Relaxed structures: Bi(0001) on Ga2O3(010) (β-gallia structure)

The metal film is strained to fit the substrate, and the learned potential PET-MAD placed it. DFT then relaxed the substrate's upper half and the film's two nearest planes, with the rest of the film rigid.

The strained film alone (48 Bi atoms), relaxed in r2SCAN+rVV10:
48
Lattice="-2.7359 11.2608 0 -12.2022 0 0 0 0 31.2566" pbc="T T F"
Bi -5.121 0.714 15.779
Bi -0.883 2.122 15.779
Bi -8.859 3.529 15.772
Bi -4.618 4.935 15.781
Bi -12.596 6.342 15.784
Bi -8.357 7.75 15.78
Bi -4.123 9.164 15.784
Bi -12.091 10.562 15.777
Bi -7.708 1.227 17.411
Bi -3.47 2.635 17.419
Bi -11.437 4.042 17.42
Bi -7.205 5.446 17.415
Bi -2.974 6.86 17.427
Bi -10.939 8.264 17.416
Bi -6.71 9.673 17.418
Bi -14.672 11.082 17.422
Bi -2.162 0.325 19.964
Bi -10.13 1.733 19.964
Bi -5.896 3.14 19.964
Bi -1.662 4.548 19.964
Bi -9.631 5.956 19.964
Bi -5.397 7.363 19.964
Bi -13.365 8.771 19.964
Bi -9.132 10.178 19.964
Bi -4.818 0.794 21.577
Bi -0.584 2.202 21.577
Bi -8.552 3.61 21.577
Bi -4.319 5.017 21.577
Bi -12.287 6.425 21.577
Bi -8.053 7.832 21.577
Bi -3.819 9.24 21.577
Bi -11.788 10.648 21.577
Bi -7.474 1.264 23.975
Bi -3.24 2.671 23.975
Bi -11.209 4.079 23.975
Bi -6.975 5.486 23.975
Bi -2.741 6.894 23.975
Bi -10.709 8.302 23.975
Bi -6.475 9.709 23.975
Bi -14.444 11.117 23.975
Bi -2.162 0.325 25.588
Bi -10.13 1.733 25.588
Bi -5.896 3.14 25.588
Bi -1.662 4.548 25.588
Bi -9.631 5.956 25.588
Bi -5.397 7.363 25.588
Bi -13.365 8.771 25.588
Bi -9.132 10.178 25.588

The substrate's slab alone (48 Ga and 72 O atoms), relaxed in r2SCAN+rVV10:
120
Lattice="-2.7359 11.2608 0 -12.2022 0 0 0 0 31.2566" pbc="T T F"
O -3.879 0.575 5.5
O -0.398 1.412 5.524
O -13.172 4.216 5.524
O -9.691 5.052 5.501
O -5.247 6.205 5.5
O -1.765 7.042 5.524
O -14.54 9.847 5.524
O -11.059 10.683 5.501
O -8.747 2.581 5.566
O -4.823 3.044 5.566
O -10.115 8.211 5.566
O -6.191 8.674 5.566
Ga -2.08 0.945 5.849
Ga -7.867 1.117 5.842
Ga -5.7 4.509 5.843
Ga -11.49 4.684 5.85
Ga -3.448 6.575 5.849
Ga -9.235 6.748 5.842
Ga -7.068 10.139 5.843
Ga -12.858 10.314 5.85
Ga -11.604 1.645 7.02
Ga -1.965 3.984 7.02
Ga -12.972 7.275 7.02
Ga -3.333 9.615 7.02
O -6.508 1.296 7.074
Ga -4.653 1.963 7.068
Ga -8.916 3.665 7.067
O -7.061 4.332 7.073
O -7.876 6.926 7.074
Ga -6.021 7.594 7.068
Ga -10.284 9.295 7.067
O -8.429 9.963 7.073
O -10.246 0.399 7.186
O -2.647 2.23 7.177
O -10.922 3.399 7.177
O -3.324 5.229 7.186
O -11.614 6.03 7.186
O -4.015 7.861 7.177
O -12.29 9.029 7.177
O -4.692 10.86 7.186
O -4.141 0.622 8.649
Ga -2.152 0.874 8.649
Ga -7.489 1.15 8.649
O -12.513 1.46 8.649
O -8.727 2.498 8.649
O -4.843 3.133 8.649
O -1.057 4.171 8.649
Ga -6.082 4.481 8.649
Ga -11.418 4.756 8.649
O -9.429 5.008 8.649
O -5.509 6.252 8.649
Ga -3.52 6.505 8.649
Ga -8.857 6.78 8.649
O -13.881 7.09 8.649
O -10.095 8.128 8.649
O -6.211 8.763 8.649
O -2.425 9.801 8.649
Ga -7.45 10.111 8.649
Ga -12.786 10.386 8.649
O -10.797 10.639 8.649
Ga -11.514 1.659 10.142
Ga -4.63 1.939 10.11
Ga -8.941 3.692 10.109
Ga -2.055 3.969 10.142
Ga -12.882 7.289 10.142
Ga -5.998 7.569 10.11
Ga -10.309 9.322 10.109
Ga -3.423 9.6 10.142
O -10.326 0.269 10.191
O -6.466 1.36 10.161
O -2.642 2.198 10.19
O -10.929 3.432 10.19
O -7.104 4.27 10.161
O -3.245 5.36 10.191
O -11.694 5.899 10.191
O -7.834 6.99 10.161
O -4.01 7.828 10.19
O -12.297 9.062 10.19
O -8.472 9.9 10.161
O -4.613 10.99 10.191
O -4.137 0.576 11.609
O -8.741 2.418 11.593
O -4.829 3.21 11.594
O -9.433 5.053 11.609
O -5.505 6.206 11.609
O -10.109 8.049 11.593
O -6.197 8.841 11.594
O -10.801 10.683 11.609
O -12.474 1.526 11.739
O -1.097 4.102 11.741
O -13.842 7.157 11.739
O -2.465 9.733 11.741
Ga -2.127 0.873 11.775
Ga -7.39 1.171 11.786
Ga -6.181 4.458 11.785
Ga -11.444 4.754 11.776
Ga -3.495 6.503 11.775
Ga -8.758 6.801 11.786
Ga -7.549 10.088 11.785
Ga -12.812 10.384 11.776
Ga -4.712 1.861 12.923
Ga -8.859 3.767 12.923
Ga -6.08 7.491 12.923
Ga -10.227 9.397 12.923
Ga -11.106 1.698 12.95
Ga -2.467 3.93 12.95
Ga -12.473 7.329 12.95
Ga -3.835 9.56 12.95
O -10.228 0.24 13.257
O -6.391 1.404 13.276
O -2.911 2.227 13.282
O -10.661 3.402 13.281
O -7.181 4.226 13.276
O -3.342 5.389 13.257
O -11.596 5.87 13.257
O -7.758 7.034 13.276
O -4.279 7.857 13.282
O -12.029 9.032 13.281
O -8.549 9.857 13.276
O -4.71 11.019 13.257

The strained film alone (48 Bi atoms), relaxed in r2SCAN+rVV10:
48
Lattice="-2.7359 11.2608 0 -12.2022 0 0 0 0 31.2566" pbc="T T F"
Bi -5.014 0.23 15.342
Bi -0.78 1.637 15.342
Bi -8.749 3.045 15.342
Bi -4.515 4.453 15.342
Bi -12.483 5.86 15.342
Bi -8.25 7.268 15.342
Bi -4.016 8.675 15.342
Bi -11.984 10.083 15.342
Bi -7.6 0.742 16.98
Bi -3.366 2.15 16.98
Bi -11.334 3.558 16.98
Bi -7.1 4.965 16.98
Bi -2.866 6.373 16.98
Bi -10.835 7.78 16.98
Bi -6.601 9.188 16.98
Bi -14.569 10.596 16.98
Bi -9.967 1.275 19.57
Bi -5.733 2.682 19.57
Bi -1.5 4.09 19.57
Bi -9.468 5.497 19.57
Bi -5.234 6.905 19.57
Bi -13.203 8.313 19.57
Bi -8.969 9.72 19.57
Bi -4.735 11.128 19.57
Bi -4.655 0.336 21.183
Bi -12.623 1.744 21.183
Bi -8.389 3.151 21.183
Bi -4.156 4.559 21.183
Bi -12.124 5.967 21.183
Bi -7.89 7.374 21.183
Bi -3.656 8.782 21.183
Bi -11.625 10.189 21.183
Bi -7.311 0.805 23.581
Bi -3.077 2.213 23.581
Bi -11.046 3.621 23.581
Bi -6.812 5.028 23.581
Bi -2.578 6.436 23.581
Bi -10.546 7.843 23.581
Bi -6.312 9.251 23.581
Bi -14.281 10.659 23.581
Bi -9.967 1.275 25.194
Bi -5.733 2.682 25.194
Bi -1.5 4.09 25.194
Bi -9.468 5.497 25.194
Bi -5.234 6.905 25.194
Bi -13.203 8.313 25.194
Bi -8.969 9.72 25.194
Bi -4.735 11.128 25.194
